Relaxed surfaces of Sr3Pt2Cu (Pnma)

Miller indices refer to the conventional cell with roughly a = 12.1 Å, b = 4.4 Å, c = 12.1 Å. A slab's termination, or an adsorbate's site, needn't be the most stable one. Unless it was free, the lattice is the bulk crystal's, which may come from another functional.

A (101) slab (8 Cu, 16 Pt and 24 Sr atoms), relaxed in r2SCAN:
48
Lattice="4.3693 0 0 0 17.1676 0 0 0 32.4257" pbc="T T F"
Sr 1.092 11.8 7.775
Sr 3.277 15.773 8.445
Sr 1.092 7.981 9.167
Pt 3.277 10.354 9.486
Cu 3.277 12.908 9.628
Pt 3.277 1.377 9.805
Pt 1.092 14.196 9.976
Sr 1.092 3.717 10.161
Pt 3.277 6.137 10.638
Sr 1.092 0.082 11.345
Sr 1.092 11.411 11.461
Cu 1.092 6.486 11.836
Cu 3.277 2.208 12.125
Sr 3.277 14.366 12.424
Sr 3.277 8.56 12.666
Pt 1.092 2.564 13.298
Sr 3.277 4.914 13.427
Pt 3.277 11.605 13.828
Cu 1.092 12.873 14.181
Pt 1.092 7.106 14.344
Pt 1.092 15.415 14.568
Sr 3.277 0.593 14.724
Sr 1.092 10.105 15.663
Sr 3.277 13.777 16.127
Sr 1.092 3.391 16.298
Sr 3.277 7.062 16.763
Sr 1.092 16.574 17.702
Pt 3.277 1.753 17.858
Pt 3.277 10.062 18.082
Cu 3.277 4.295 18.245
Pt 1.092 5.562 18.598
Sr 1.092 12.254 18.998
Pt 3.277 14.603 19.128
Sr 1.092 8.608 19.76
Sr 1.092 2.802 20.001
Cu 1.092 14.959 20.301
Cu 3.277 10.682 20.589
Sr 3.277 5.757 20.965
Sr 3.277 17.085 21.081
Pt 1.092 11.03 21.788
Sr 3.277 13.45 22.265
Pt 3.277 2.972 22.45
Pt 1.092 15.791 22.621
Cu 1.092 4.259 22.797
Pt 1.092 6.814 22.94
Sr 3.277 9.186 23.259
Sr 1.092 1.395 23.981
Sr 3.277 5.367 24.65

A (102) slab (8 Cu, 16 Pt and 24 Sr atoms), relaxed in r2SCAN:
48
Lattice="4.3693 0 0 0 27.0096 0 0 0 26.2385" pbc="T T F"
Sr 3.277 22.958 7.729
Sr 3.277 26.767 8.729
Pt 3.277 14.854 8.793
Sr 3.277 7.166 8.964
Sr 1.092 12.495 9.033
Sr 1.092 3.299 9.321
Pt 3.277 10.188 9.423
Pt 1.092 24.644 9.356
Cu 1.092 15.642 9.583
Sr 3.277 17.903 9.612
Cu 1.092 22.084 9.69
Pt 3.277 20.934 9.985
Cu 3.277 4.744 10.922
Pt 1.092 6.111 10.913
Pt 3.277 2.119 11.139
Sr 1.092 9.402 11.28
Cu 3.277 11.655 11.403
Sr 3.277 23.625 11.353
Sr 3.277 14.654 11.662
Pt 1.092 16.988 11.744
Sr 1.092 26.87 11.86
Sr 1.092 20.101 12.125
Pt 1.092 12.351 12.365
Sr 1.092 3.781 13.024
Sr 3.277 6.951 13.215
Pt 3.277 25.391 13.874
Sr 3.277 17.64 14.114
Sr 3.277 10.871 14.378
Pt 3.277 20.753 14.495
Sr 1.092 23.087 14.576
Cu 1.092 26.086 14.835
Sr 1.092 14.116 14.886
Sr 3.277 1.33 14.958
Pt 1.092 8.612 15.099
Pt 3.277 4.62 15.326
Cu 1.092 5.988 15.316
Pt 1.092 16.808 16.254
Cu 3.277 15.657 16.548
Sr 1.092 19.839 16.627
Cu 3.277 22.099 16.656
Pt 1.092 0.543 16.816
Sr 3.277 7.433 16.918
Pt 3.277 13.097 16.882
Sr 3.277 25.246 17.205
Sr 1.092 3.566 17.274
Pt 1.092 22.888 17.445
Sr 1.092 10.975 17.51
Sr 1.092 14.783 18.509

A (001) slab (4 Cu, 8 Pt and 12 Sr atoms), relaxed in r2SCAN:
24
Lattice="4.3693 0 0 0 12.0387 0 0 0 26.291" pbc="T T F"
Sr 1.092 2.557 7.603
Pt 1.092 5.507 8.068
Cu 3.277 4.47 8.525
Sr 3.277 11.324 8.806
Sr 3.277 7.483 9.226
Pt 3.277 2.258 9.804
Pt 1.092 9.758 10.313
Sr 1.092 4.561 10.803
Sr 1.092 0.723 11.632
Cu 1.092 7.564 11.625
Pt 3.277 6.438 12.269
Sr 3.277 9.598 12.472
Sr 3.277 3.579 13.819
Pt 3.277 0.419 14.022
Cu 1.092 1.544 14.666
Sr 1.092 6.742 14.659
Sr 1.092 10.58 15.488
Pt 1.092 3.739 15.979
Pt 3.277 8.277 16.487
Sr 3.277 1.463 17.065
Sr 3.277 5.304 17.485
Cu 3.277 10.489 17.766
Pt 1.092 11.527 18.223
Sr 1.092 8.576 18.688

A (201) slab (8 Cu, 16 Pt and 24 Sr atoms), relaxed in r2SCAN with the first 22 atoms held:
48
Lattice="4.3693 0 0 0 27.2784 0 0 0 27.1994" pbc="T T F"
Cu 3.277 14.424 11.508
Pt 1.092 3.316 11.553
Cu 1.092 7.627 11.554
Pt 1.092 26.069 11.561
Sr 3.277 1.04 12.325
Pt 1.092 15.485 12.276
Sr 3.277 5.506 12.49
Sr 3.277 24.059 12.459
Sr 1.092 12.389 12.617
Sr 3.277 9.21 13.054
Pt 3.277 20.007 13.101
Pt 1.092 7.272 14.098
Sr 1.092 18.069 14.146
Sr 3.277 14.89 14.583
Sr 1.092 3.22 14.74
Sr 1.092 21.772 14.71
Pt 3.277 11.793 14.923
Sr 1.092 26.239 14.874
Pt 3.277 1.21 15.638
Cu 3.277 19.651 15.646
Pt 3.277 23.962 15.646
Cu 1.092 12.854 15.691
Pt 3.277 3.824 7.965
Sr 1.092 1.947 8.701
Sr 1.092 5.682 9.083
Sr 3.277 25.667 9.191
Sr 1.092 14.014 9.321
Sr 1.092 9.931 9.48
Pt 3.277 22.793 9.827
Pt 3.277 7.731 10.327
Cu 1.092 23.848 10.306
Cu 3.277 3.448 10.368
Pt 3.277 12.121 10.391
Sr 1.092 20.84 10.849
Sr 3.277 17.346 11.102
Sr 1.092 9.933 16.098
Sr 3.277 6.438 16.35
Pt 1.092 15.157 16.808
Cu 1.092 23.83 16.832
Cu 3.277 3.431 16.894
Pt 1.092 19.547 16.873
Pt 1.092 4.486 17.372
Sr 3.277 17.348 17.719
Sr 3.277 13.265 17.878
Sr 1.092 1.611 18.009
Sr 3.277 21.596 18.116
Sr 3.277 25.331 18.499
Pt 1.092 23.454 19.235

A (101) slab (4 Cu, 8 Pt and 12 Sr atoms), relaxed in RPBE with the first 10 atoms held:
24
Lattice="4.4593 0 0 0 17.5483 0 0 0 23.9984" pbc="T T F"
Sr 1.115 3.94 10.461
Pt 3.344 6.359 10.665
Sr 1.115 0.181 11.095
Sr 1.115 11.71 11.448
Cu 3.344 2.195 12.039
Cu 1.115 6.734 11.96
Sr 3.344 14.767 12.55
Sr 3.344 8.748 12.904
Pt 1.115 2.57 13.334
Sr 3.344 4.989 13.537
Sr 1.115 12.161 7.726
Sr 3.344 16.121 8.324
Sr 1.115 8.258 9.225
Pt 3.344 10.665 9.396
Pt 3.344 1.513 9.607
Cu 3.344 13.266 9.64
Pt 1.115 14.587 9.937
Pt 3.344 11.89 14.061
Pt 1.115 7.416 14.392
Cu 1.115 13.211 14.359
Pt 1.115 15.813 14.603
Sr 3.344 0.671 14.773
Sr 1.115 10.357 15.674
Sr 3.344 14.316 16.272

A (101) slab (4 Cu, 8 Pt and 12 Sr atoms), relaxed in RPBE with the first 14 atoms held:
24
Lattice="4.4593 0 0 0 17.5483 0 0 0 23.9984" pbc="T T F"
Sr 1.115 12.161 6.476
Sr 3.344 16.121 7.074
Sr 1.115 8.258 7.975
Pt 3.344 10.665 8.146
Pt 3.344 1.513 8.357
Cu 3.344 13.266 8.39
Pt 1.115 14.587 8.687
Sr 1.115 3.94 9.211
Pt 3.344 6.359 9.415
Sr 1.115 0.181 9.845
Sr 1.115 11.71 10.198
Cu 1.115 6.734 10.71
Cu 3.344 2.195 10.789
Sr 3.344 14.767 11.3
Sr 3.344 8.806 11.459
Pt 1.115 2.589 12.008
Sr 3.344 5.078 12.491
Pt 3.344 11.908 12.774
Pt 1.115 7.477 13.099
Cu 1.115 13.227 13.102
Pt 1.115 15.828 13.346
Sr 3.344 0.674 13.504
Sr 1.115 10.351 14.353
Sr 3.344 14.331 15.015

A (101) slab with N added as an adsorbate (8 Cu, 1 N, 16 Pt and 24 Sr atoms), relaxed in RPBE with the first 28 atoms held:
49
Lattice="8.9186 0 0 0 17.5483 0 0 0 23.9984" pbc="T T F"
Sr 1.115 12.161 6.476
Sr 5.574 12.161 6.476
Sr 3.344 16.121 7.074
Sr 7.804 16.121 7.074
Sr 1.115 8.258 7.975
Sr 5.574 8.258 7.975
Pt 3.344 10.665 8.146
Pt 7.804 10.665 8.146
Pt 3.344 1.513 8.357
Pt 7.804 1.513 8.357
Cu 3.344 13.266 8.39
Cu 7.804 13.266 8.39
Pt 1.115 14.587 8.687
Pt 5.574 14.587 8.687
Sr 1.115 3.94 9.211
Sr 5.574 3.94 9.211
Pt 3.344 6.359 9.415
Pt 7.804 6.359 9.415
Sr 1.115 0.181 9.845
Sr 5.574 0.181 9.845
Sr 1.115 11.71 10.198
Sr 5.574 11.71 10.198
Cu 1.115 6.734 10.71
Cu 5.574 6.734 10.71
Cu 3.344 2.195 10.789
Cu 7.804 2.195 10.789
Sr 3.344 14.767 11.3
Sr 7.804 14.767 11.3
Sr 3.32 8.797 11.49
Sr 7.828 8.798 11.49
Pt 1.115 2.583 12.011
Pt 5.574 2.583 12.014
Sr 3.329 5.067 12.492
Sr 7.819 5.067 12.492
Pt 3.414 11.87 12.608
Pt 7.734 11.871 12.608
Pt 1.115 7.424 13.111
Pt 5.574 7.484 13.096
Cu 1.115 13.229 13.147
Cu 5.574 13.255 13.096
Pt 1.115 15.968 13.126
Pt 5.574 15.844 13.327
Sr 3.365 0.687 13.477
Sr 7.783 0.687 13.477
Sr 5.574 10.358 14.292
Sr 1.115 10.618 14.531
Sr 3.156 14.164 15.118
Sr 7.991 14.164 15.117
N 1.115 12.946 15.165

A (101) slab with N added as an adsorbate (8 Cu, 1 N, 16 Pt and 24 Sr atoms), relaxed in RPBE with the first 28 atoms held:
49
Lattice="8.9186 0 0 0 17.5483 0 0 0 23.9984" pbc="T T F"
Sr 1.115 12.161 6.476
Sr 5.574 12.161 6.476
Sr 3.344 16.121 7.074
Sr 7.804 16.121 7.074
Sr 1.115 8.258 7.975
Sr 5.574 8.258 7.975
Pt 3.344 10.665 8.146
Pt 7.804 10.665 8.146
Pt 3.344 1.513 8.357
Pt 7.804 1.513 8.357
Cu 3.344 13.266 8.39
Cu 7.804 13.266 8.39
Pt 1.115 14.587 8.687
Pt 5.574 14.587 8.687
Sr 1.115 3.94 9.211
Sr 5.574 3.94 9.211
Pt 3.344 6.359 9.415
Pt 7.804 6.359 9.415
Sr 1.115 0.181 9.845
Sr 5.574 0.181 9.845
Sr 1.115 11.71 10.198
Sr 5.574 11.71 10.198
Cu 1.115 6.734 10.71
Cu 5.574 6.734 10.71
Cu 3.344 2.195 10.789
Cu 7.804 2.195 10.789
Sr 3.344 14.767 11.3
Sr 7.804 14.767 11.3
Sr 3.353 8.814 11.443
Sr 7.81 8.811 11.457
Pt 1.186 2.581 11.999
Pt 5.475 2.629 12.065
Sr 3.357 5.061 12.478
N 7.393 2.729 12.588
Sr 7.847 5.177 12.604
Pt 3.353 11.888 12.764
Pt 7.812 11.877 12.761
Pt 1.159 7.51 13.097
Pt 5.566 7.504 13.095
Cu 1.125 13.195 13.096
Cu 5.581 13.195 13.094
Pt 1.157 15.792 13.358
Pt 5.596 15.795 13.377
Sr 3.389 0.664 13.484
Sr 7.88 0.592 13.678
Sr 1.128 10.342 14.366
Sr 5.578 10.342 14.363
Sr 7.822 14.245 15.019
Sr 3.359 14.298 15.019

A (101) slab with N added as an adsorbate (8 Cu, 1 N, 16 Pt and 24 Sr atoms), relaxed in RPBE with the first 28 atoms held:
49
Lattice="8.9186 0 0 0 17.5483 0 0 0 23.9984" pbc="T T F"
Sr 1.115 12.161 6.476
Sr 5.574 12.161 6.476
Sr 3.344 16.121 7.074
Sr 7.804 16.121 7.074
Sr 1.115 8.258 7.975
Sr 5.574 8.258 7.975
Pt 3.344 10.665 8.146
Pt 7.804 10.665 8.146
Pt 3.344 1.513 8.357
Pt 7.804 1.513 8.357
Cu 3.344 13.266 8.39
Cu 7.804 13.266 8.39
Pt 1.115 14.587 8.687
Pt 5.574 14.587 8.687
Sr 1.115 3.94 9.211
Sr 5.574 3.94 9.211
Pt 3.344 6.359 9.415
Pt 7.804 6.359 9.415
Sr 1.115 0.181 9.845
Sr 5.574 0.181 9.845
Sr 1.115 11.71 10.198
Sr 5.574 11.71 10.198
Cu 1.115 6.734 10.71
Cu 5.574 6.734 10.71
Cu 3.344 2.195 10.789
Cu 7.804 2.195 10.789
Sr 3.344 14.767 11.3
Sr 7.804 14.767 11.3
Sr 3.344 8.811 11.445
Sr 7.804 8.814 11.459
Pt 1.102 2.61 12.056
Pt 5.587 2.61 12.056
Sr 3.344 5.024 12.465
N 7.804 2.721 12.593
Sr 7.804 5.209 12.611
Pt 3.344 11.888 12.764
Pt 7.804 11.876 12.76
Pt 1.149 7.507 13.096
Pt 5.54 7.507 13.096
Cu 1.118 13.197 13.093
Cu 5.571 13.197 13.093
Pt 1.127 15.794 13.367
Pt 5.562 15.794 13.367
Sr 3.344 0.694 13.459
Sr 7.804 0.546 13.713
Sr 1.121 10.343 14.365
Sr 5.568 10.343 14.365
Sr 7.804 14.223 15.02
Sr 3.344 14.31 15.02
